Relaxed crystal structures

Zr3TlC (Cmcm), relaxed in r2SCAN:
{"group": "Cmcm", "cell": {"a": 3.441, "b": 12.052, "c": 9.286}, "sites": [["Zr", "4c", 0, 0.036, 0.25], ["Zr", "8f", 0, 0.3776, 0.0402], ["Tl", "4c", 0, 0.747, 0.25], ["C", "4a", 0, 0, 0]]}

Zr3ZnC (Pm-3m), relaxed in r2SCAN:
{"group": "Pm-3m", "cell": {"a": 4.508}, "sites": [["Zn", "1a", 0, 0, 0], ["C", "1b", 0.5, 0.5, 0.5], ["Zr", "3c", 0, 0.5, 0.5]]}

Zr2CTe (P63/mmc), relaxed in LDA:
{"group": "P6_3/mmc", "cell": {"a": 3.491, "c": 13.102}, "sites": [["Zr", "4f", "1/3", "2/3", 0.5891], ["C", "2a", 0, 0, 0], ["Te", "2c", "1/3", "2/3", 0.25]]}
